Relaxed structures: P-3m1 Ta2C(0001) on P63/mmc MoTe2(0001)

4 cells of Ta2C(0001) on 3 of MoTe2(0001), with [2-1-10] along [1-100]; the film is strained by −1.0% and −1.0% in the plane and +0.8% along its normal. The learned potential PET-MAD placed the film on the substrate, for up to three pairs of terminations. DFT then relaxed up to 6 Å on each side of the interface, with the rest of the substrate held and the rest of the film rigid, and the same atoms of each slab alone.

The strained slab of P-3m1 Ta2C(0001) alone (12 C and 24 Ta atoms), relaxed in r2SCAN+rVV10:
36
Lattice="0 6.1415 0 -5.3187 -3.0708 0 0 0 25.6" pbc="T T F"
Ta -5.266 -1.022 6.586
Ta -2.607 0.514 6.586
Ta -5.266 2.049 6.586
Ta -2.607 3.584 6.586
C -3.494 -1.023 7.824
C -0.835 0.512 7.824
C -3.494 2.048 7.824
C -0.835 3.583 7.824
Ta -4.382 0.509 9.074
Ta -1.723 2.044 9.074
Ta -4.383 3.58 9.074
Ta -1.723 5.115 9.074
Ta -5.266 -1.022 11.533
Ta -2.607 0.514 11.533
Ta -5.266 2.049 11.533
Ta -2.607 3.584 11.533
C -3.493 -1.021 12.8
C -0.834 0.514 12.8
C -3.493 2.05 12.8
C -0.834 3.585 12.8
Ta -4.378 0.515 14.067
Ta -1.719 2.05 14.067
Ta -4.378 3.585 14.067
Ta -1.719 5.121 14.067
Ta -5.261 -1.023 16.488
Ta -2.602 0.512 16.488
Ta -5.261 2.048 16.488
Ta -2.602 3.583 16.488
C -3.489 -1.022 17.755
C -0.83 0.514 17.755
C -3.489 2.049 17.755
C -0.83 3.584 17.755
Ta -4.376 0.513 19.037
Ta -1.716 2.048 19.037
Ta -4.376 3.584 19.037
Ta -1.716 5.119 19.037
